Relaxed structures from a DFT study of the gas-phase ligand exchange GeH4 + SiH3N(CH3)2 → GeH3N(CH3)2 + SiH4

They can include metastable forms and fragments. Learned potentials proposed many of the starting structures.

A free molecule (2 C, 1 Ge, 9 H and 1 N atoms, singlet), relaxed in ωB97X-D3(BJ):
13
pbc="F F F"
C -0.244 -0.427 1.394
H 0.758 -0.183 1.806
H -0.389 -1.516 1.474
H -0.995 0.057 2.044
N -0.421 0.006 0.019
C -0.283 1.445 -0.133
H 0.717 1.825 0.167
H -1.035 1.965 0.487
H -0.457 1.737 -1.181
Ge 0.42 -1.016 -1.256
H 1.963 -0.912 -1.164
H -0.037 -0.506 -2.631
H 0.001 -2.476 -1.026
